Relaxed structures: amorphous Zr51Hf29Lu12Ti8 oxide

A learned potential made each cell by melting and quenching, and DFT then relaxed it at 0 K.

A cell of the glass, with its volume free (Hf10Lu4O66Ti3Zr17), relaxed in r2SCAN+rVV10:
100
Lattice="10.6932 0 0 0 10.6932 0 0 0 10.6932" pbc="T T T"
Zr 5.035 0.929 0.132
Hf 1.285 0.432 0.21
O 10.206 9.964 0.324
O 9.213 4.51 0.538
Zr 5.264 5.749 0.545
O 7.628 9.475 0.529
O 7.117 6.57 0.82
Hf 3.507 8.573 0.843
Hf 3.178 3.333 1.03
Zr 8.603 0.592 1.061
Lu 0.431 7.95 1.344
O 5.133 9.884 1.387
O 3.804 1.53 1.642
Zr 10.33 3.248 1.562
O 1.872 9.74 1.609
O 4.921 7.354 1.786
O 0.562 1.332 1.931
O 1.548 4.109 1.991
O 2.43 7.181 2.004
Zr 6.626 8.438 1.951
O 4.632 4.44 2.056
O 8.659 2.14 2.316
O 0.046 6.382 2.892
O 10.472 9.212 3.045
O 7.962 10.164 2.992
O 6.104 1.769 3.225
Zr 1.968 5.777 3.245
Zr 1.148 0.115 3.472
O 10.056 3.934 3.548
O 7.87 7.542 3.468
O 5.636 8.875 3.92
O 3.078 10.106 3.869
Lu 5.295 3.824 4.029
Hf 9.131 5.736 4.035
Zr 4.951 0.229 4.09
Hf 7.89 1.285 4.07
Ti 9.099 9.003 4.15
O 4.686 5.972 4.334
O 9.917 0.925 4.411
O 7.216 5.091 4.373
O 1.444 1.971 4.501
O 2.888 4.265 4.674
O 2.302 6.955 4.884
Zr 6.119 7.146 4.918
O 4.233 2.02 4.957
O 9.515 7.353 5.233
Zr 10.286 2.802 5.272
O 1.037 9.722 5.266
O 6.592 0.436 5.384
O 8.172 2.747 5.404
Hf 2.892 8.821 5.513
Ti 2.709 2.566 5.694
O 9.058 9.702 5.839
O 9.512 4.873 5.874
Zr 3.5 5.611 6.142
O 4.282 10.253 6.183
O 5.419 4.335 6.311
O 4.473 7.486 6.334
O 0.915 3.687 6.529
Hf 7.518 4.299 6.576
O 6.723 8.679 6.608
O 7.125 6.344 6.698
O 2.172 1.139 6.907
Hf 8.615 7.938 6.954
Zr 0.247 10.429 6.982
O 10.107 1.639 7.304
O 1.698 6.229 7.258
Zr 6.218 10.608 7.303
O 3.204 3.43 7.439
O 2.164 9.022 7.373
Ti 0.13 5.287 7.456
O 6.726 2.652 7.709
O 4.14 5.747 8.13
O 9.61 6.484 8.084
O 10.033 9.005 8.073
Zr 5.583 7.386 8.196
Hf 3.228 10.492 8.182
O 8.739 4.151 8.325
Lu 1.24 2.567 8.419
Zr 5.01 3.493 8.389
O 4.791 1.188 8.549
O 5.022 9.32 8.48
O 7.869 10.59 8.472
Lu 8.465 2.001 8.846
O 1.159 0.285 8.887
O 7.533 7.67 8.92
O 0.862 4.747 9.084
Hf 2.427 6.238 9.25
O 6.301 5.175 9.401
Zr 8.927 8.913 9.78
Zr 8.404 5.709 9.86
O 4.413 7.353 10.022
O 1.859 7.832 10.291
O 3.284 10.395 10.266
O 4.78 2.981 10.369
O 9.849 1.825 10.538
O 1.897 2.362 10.454
O 3.266 5.055 10.582
O 7.083 1.348 10.687
O 9.612 7.257 10.661

A cell of the glass, with its volume free (Hf10Lu4O68Ti3Zr18), relaxed in r2SCAN+rVV10:
103
Lattice="10.8429 0 0 0 10.8429 0 0 0 10.8429" pbc="T T T"
O 1.685 0.75 0.034
O 7.905 6.259 0.045
Zr 3.746 0.276 0.116
Zr 10.057 1.249 0.149
Lu 0.986 9.309 0.143
O 4.603 7.27 0.371
Zr 10.799 6.097 0.686
O 2.02 7.213 0.662
Hf 6.382 6.855 1.108
O 10.368 7.975 1.081
Zr 1.901 2.723 1.15
Zr 5.093 3.109 1.264
O 7.318 8.658 1.254
Zr 6.672 10.655 1.262
O 4.854 9.791 1.436
O 1.062 4.617 1.599
O 10.31 10.664 1.737
O 3.797 1.45 1.848
O 2.38 9.767 1.83
O 10.234 2.398 1.947
O 6.713 2.044 2.002
O 6.047 4.933 2
O 9.395 5.489 1.988
Hf 3.44 8.033 2.005
O 3.36 3.967 2.182
Lu 9.092 8.954 2.507
O 5.359 7.202 2.915
O 1.637 1.767 2.97
Zr 9.169 3.884 3.014
O 7.395 10.493 3.125
Zr 3.147 0.121 3.351
O 2.255 6.831 3.394
Zr 10.634 0.919 3.473
Zr 2.006 4.792 3.479
O 3.699 8.925 3.901
O 5.096 0.215 3.997
Zr 6.575 1.561 3.985
Zr 5.71 5.33 3.96
O 8.014 7.813 3.991
O 8.714 1.879 4.099
O 5.295 3.206 4.099
O 10.77 4.249 4.132
Lu 5.966 8.998 4.21
O 1.435 10.584 4.341
O 7.664 4.673 4.356
O 9.792 9.944 4.435
O 3.783 5.264 4.622
O 2.032 3.548 5.216
Hf 3.138 7.349 5.263
O 10.801 1.447 5.593
O 5.161 7.289 5.595
Zr 8.821 8.408 5.706
Hf 3.955 3.402 5.849
O 6.883 1.267 6.006
Ti 0.261 3.549 5.99
O 4.164 1.472 6.116
O 10.837 8.092 6.079
O 7.047 9.201 6.129
Zr 0.664 10.137 6.101
Hf 8.871 1.274 6.33
O 9.132 3.268 6.347
O 2.392 8.995 6.311
O 5.661 4.516 6.436
Zr 7.692 4.73 6.469
O 2.083 6.305 6.543
O 7.897 6.711 6.692
O 10.504 5.107 6.919
O 9.458 10.236 6.954
O 4.882 9.851 7.167
Ti 5.468 0.83 7.338
Hf 5.885 7.986 7.437
O 0.838 2.902 7.593
Zr 0.477 6.855 7.632
O 1.544 0.208 7.777
O 3.423 3.457 7.816
Hf 3.098 9.663 8.108
O 5.881 2.539 8.153
O 4.046 7.79 8.293
O 8.955 1.601 8.36
O 8.015 4.513 8.448
O 9.564 8.009 8.385
O 6.865 0.223 8.477
O 6.069 6.177 8.527
Hf 5.06 4.427 8.722
O 3.839 0.675 8.82
Hf 2.203 2.047 8.816
Lu 9.98 3.661 8.799
Zr 8.649 9.935 8.85
Zr 8.191 6.562 9.018
O 1.547 7.904 9.014
O 7.167 8.449 8.991
Hf 7.184 2.009 9.643
O 3.47 5.417 9.577
O 10.387 5.743 9.564
O 10.359 10.366 9.825
Ti 3.192 7.123 9.858
O 0.649 2.782 10.167
O 3.141 9.349 10.156
O 5.975 3.752 10.39
O 3.385 2.684 10.537
O 8.813 2.837 10.565
O 8.135 0.302 10.717
O 5.646 1.137 10.801

A cell of the glass, with its volume free (Hf10Lu4O66Ti3Zr17), relaxed in r2SCAN+rVV10:
100
Lattice="10.5989 0 0 0 10.5989 0 0 0 10.5989" pbc="T T T"
O 0.425 2.564 0.116
O 1.047 8.572 0.144
O 5.084 1.297 0.328
Zr 1.546 4.336 0.261
Zr 7.105 1.262 0.612
O 0.328 6.04 0.653
O 3.248 3.039 0.808
O 5.804 4.196 0.758
O 8.537 2.805 0.929
O 2.932 5.597 0.899
O 1.798 0.674 1.03
O 5.098 8.915 1.214
Hf 2.061 7.306 1.399
Ti 0.576 9.944 1.511
O 7.773 10.302 1.542
O 7.575 5.88 1.647
O 9.587 8.545 1.879
Zr 3.578 1.298 2.086
Zr 9.502 6.495 2.147
Lu 10.359 2.397 2.322
Lu 4.123 4.642 2.313
O 1.419 3.795 2.395
Zr 7.374 4.037 2.517
O 6.541 2.116 2.567
O 1.821 9.104 2.658
O 10.265 0.266 2.819
O 9.452 4.411 2.791
O 3.587 7.048 2.817
O 0.869 6.682 3.036
Zr 4.938 8.599 3.165
O 4.499 10.568 3.267
O 3.961 2.76 3.41
Hf 8.565 9.786 3.394
O 5.838 5.041 3.521
O 1.99 1.299 3.609
O 6.921 8.579 3.675
O 8.771 6.381 4.184
Zr 2.034 3.286 4.311
O 3.243 5.037 4.333
O 8.195 0.84 4.418
O 7.755 3.551 4.5
O 10.515 2.796 4.615
Zr 2.113 6.859 4.557
Hf 6.506 1.902 4.652
Zr 1.896 10.134 4.662
O 3.407 8.65 4.775
Hf 9.489 4.648 4.988
O 9.04 8.853 5.126
O 5.364 7.36 5.249
O 0.891 5.199 5.385
Hf 5.067 5.288 5.377
Zr 7.503 7.498 5.554
O 1.074 8.268 5.579
O 0.3 0.151 5.72
O 5.565 0.566 5.894
O 5.303 3.284 5.9
O 3.088 0.081 6.232
Zr 9.619 1.643 6.274
O 2.48 2.943 6.293
O 6.887 5.589 6.307
Zr 4.67 9.176 6.414
O 7.559 1.947 6.548
O 9.316 3.786 6.849
O 3.548 5.724 6.819
O 6.72 8.973 6.822
Hf 10.17 9.012 6.837
Zr 4.021 1.728 6.958
O 9.197 6.986 7.024
O 8.887 10.552 7.266
Lu 1.618 4.625 7.376
Lu 7.034 3.804 7.491
Hf 6.961 0.37 7.762
O 3.677 8.18 7.888
O 10.593 1.889 8.203
O 1.072 9.885 8.163
O 5.004 10.39 8.171
O 5.535 2.264 8.279
O 1.185 6.93 8.322
Hf 4.046 6.271 8.717
O 2.971 1.989 8.803
O 5.51 4.805 8.904
Zr 9.771 6.522 8.91
O 9.603 8.625 8.885
Ti 1.969 8.528 9.047
O 0.229 4.593 9.095
O 7.818 1.878 9.209
O 2.946 4.57 9.201
O 8.251 4.834 9.221
Zr 1.411 0.868 9.489
Hf 9.467 3.027 9.489
O 5.73 7.28 9.479
O 7.147 9.979 9.717
Hf 4.521 3.104 9.84
O 2.975 10.044 9.762
Zr 4.828 9.195 9.883
O 3.283 7.567 10.194
Zr 6.842 5.818 10.337
O 8.477 7.208 10.439
Ti 8.752 9.199 10.431
O 10.023 10.576 10.593

A cell of the glass, with its volume free (Hf10Lu4O66Ti3Zr17), relaxed in r2SCAN+rVV10:
100
Lattice="10.8883 0 0 0 10.8883 0 0 0 10.8883" pbc="T T T"
O 3.005 1.958 0.133
O 9.555 9.432 0.15
Lu 5.031 1.355 0.466
O 2.73 4.649 0.503
O 1.441 9.14 0.519
O 8.577 3.789 0.786
Ti 4.005 5.904 0.827
O 0.334 3.741 0.903
O 6.103 7.909 0.892
Zr 0.147 10.639 0.878
O 9.251 0.956 1.015
O 3.393 7.608 0.958
O 0.855 6.271 1.148
O 6.757 10.519 1.246
Zr 6.754 4.151 1.543
Zr 9.836 5.364 1.606
Hf 2.093 2.979 1.713
Zr 4.818 9.345 1.762
O 6.511 2.129 1.932
O 1.407 1.058 2.126
O 5.286 5.628 2.072
O 7.96 5.832 2.153
Zr 1.477 7.818 2.226
O 4.042 3.056 2.268
O 4.275 0.377 2.42
Zr 7.959 0.813 2.592
O 3.124 8.967 2.966
O 0.506 9.497 3.041
O 10.519 6.975 3.199
O 10.055 4.445 3.389
Lu 6.622 6.867 3.406
Hf 5.109 2.167 3.638
Zr 2.446 10.828 3.565
O 1.716 3.717 3.682
O 6.607 3.804 3.749
O 5.589 8.8 3.731
O 9.027 2.103 3.837
O 2.261 6.66 3.838
O 8.878 10.294 3.784
O 6.451 0.685 4.073
Hf 0.604 5.41 4.516
Zr 10.006 8.527 4.5
Ti 8.639 3.941 4.576
O 3.585 1.23 4.682
O 1.092 1.059 4.903
Zr 3.713 7.78 4.875
O 7.936 8.213 4.959
O 5.3 6.406 5.055
Zr 9.912 0.777 5.184
O 4.4 3.458 5.228
O 7.654 5.573 5.189
Hf 6.765 10.067 5.314
Zr 2.443 2.806 5.366
O 2.851 9.623 5.382
O 0.156 7.103 5.711
O 9.96 4.47 5.777
O 10.731 9.83 5.822
O 7.701 3 5.904
Hf 6.071 4.304 5.884
O 1.544 4.52 6.184
O 8.287 0.066 6.289
Zr 6.977 7.141 6.543
O 2.997 7.044 6.552
O 5.777 8.799 6.628
Lu 1.682 10.592 6.795
O 5.964 0.41 6.865
O 9.9 1.872 6.859
O 1.677 2.007 7.184
Zr 0.033 3.55 7.364
Zr 1.286 7.083 7.446
O 6.002 5.606 7.507
Zr 7.632 1.659 7.56
O 8.594 7.12 7.618
O 6.106 3.094 7.692
O 0.081 5.551 8.235
O 1.406 8.952 8.195
Hf 5.251 10.195 8.41
O 3.225 0.012 8.506
O 9.008 3.667 8.56
O 3.483 3.442 8.73
Hf 8.87 5.645 8.884
Hf 5.189 4.277 9.022
O 4.527 8.3 9.03
O 8.669 1.001 9.23
Hf 2.294 1.853 9.208
O 0.791 3.338 9.314
O 6.923 9.055 9.281
O 6.122 0.717 9.523
O 2.069 6.811 9.454
Zr 2.732 8.808 9.847
O 7.231 6.082 9.939
O 4.736 6.017 10.074
Ti 6.072 7.503 10.051
O 0.64 0.86 10.175
Hf 1.06 5.255 10.235
Lu 9.822 2.509 10.403
Zr 7.969 10.408 10.437
O 9.974 5.862 10.479
O 5.735 3.489 10.75
O 4.192 10.089 10.862

A cell of the glass, with its volume free (Hf10Lu4O68Ti3Zr18), relaxed in r2SCAN+rVV10:
103
Lattice="11.0374 0 0 0 11.0374 0 0 0 11.0374" pbc="T T T"
O 10.021 2.734 0.007
Hf 10.605 4.75 0.265
O 8.585 4.953 0.38
O 2.613 6.028 0.382
O 10.2 9.495 0.431
O 2.423 9.651 0.619
Zr 5.963 1.011 0.765
O 7.016 2.807 0.95
Hf 4.537 6.211 1.048
O 7.689 7.729 0.958
O 7.224 10.644 1.238
O 0.939 3.826 1.579
Hf 0.319 1.875 1.687
O 6.375 5.57 1.682
Zr 8.941 9.901 1.896
O 10.772 6.021 2.008
O 4.847 7.785 2.047
O 9.614 0.872 2.067
O 4.607 1.452 2.119
O 1.771 0.691 2.448
Zr 1.766 5.709 2.364
Hf 1.678 9.636 2.413
Zr 7.298 3.894 2.654
O 3.76 5.292 2.723
O 9.265 3.769 2.883
Hf 6.923 7.377 2.861
O 2.164 7.674 2.999
O 10.846 9.665 3.178
O 8.65 8.318 3.277
O 6.128 9.126 3.512
O 7.375 2.071 3.582
Zr 3.479 1.066 3.713
O 3.216 9.979 3.678
Ti 9.118 1.533 3.846
O 11.001 2.083 3.81
Zr 10.013 5.487 3.862
O 7.99 5.787 3.948
Zr 4.153 8.165 4.022
O 2.991 3.045 4.071
O 8.462 10.785 4.178
O 5.915 4.049 4.333
O 1.337 5.211 4.281
O 5.701 6.7 4.442
O 5.22 0.711 4.756
Zr 3.98 4.725 4.769
Zr 9.815 9.128 4.862
O 10.686 7.253 4.964
Hf 6.476 10.2 5.111
Zr 1.138 2.939 5.272
O 3.339 6.664 5.302
O 10.402 4.234 5.36
O 2.139 1.159 5.584
O 8.84 1.982 5.726
Lu 6.46 2.277 5.664
O 4.93 9.086 5.742
Hf 6.884 5.688 5.841
Zr 1.427 6.88 5.88
O 10.624 10.503 6.019
O 8.007 9.06 6.143
O 2.645 3.957 6.437
O 2.036 8.689 6.419
O 5.057 4.905 6.576
O 7.349 3.897 6.7
O 8.859 5.89 6.769
O 6.845 0.412 6.86
Zr 9.33 3.68 6.99
Lu 1.504 10.765 7.057
O 0.223 2.686 7.182
Lu 9.043 0.375 7.251
O 4.823 2.086 7.44
O 6.321 6.927 7.418
O 0.873 6.046 7.641
Lu 4.05 8.569 7.569
Ti 3.255 2.883 7.81
O 10.005 8.3 7.958
Hf 7.656 8.495 8.071
O 3.595 10.575 8.173
Hf 9.996 6.363 8.406
O 10.842 0.287 8.542
Zr 5.515 0.375 8.542
O 9.011 2.144 8.519
Zr 5.243 5.474 8.543
O 5.914 9.383 8.497
O 2.183 1.63 8.638
O 3.552 6.744 8.581
O 9.625 4.429 9.009
O 8.51 10.096 8.952
O 3.632 4.206 9.064
O 1.449 9.539 9.132
Zr 0.141 2.227 9.259
Zr 2.015 5.708 9.448
O 8.274 7.051 9.429
O 6.755 4.542 9.517
Zr 10.486 9.558 9.523
O 6.701 1.514 9.799
O 1.059 3.992 9.897
Zr 8.007 3.114 10.126
O 0.116 6.418 10.166
Hf 2.554 10.913 10.156
O 4.52 0.359 10.446
O 5.562 6.602 10.382
O 1.043 1.096 10.897
Ti 7.404 6.334 10.922
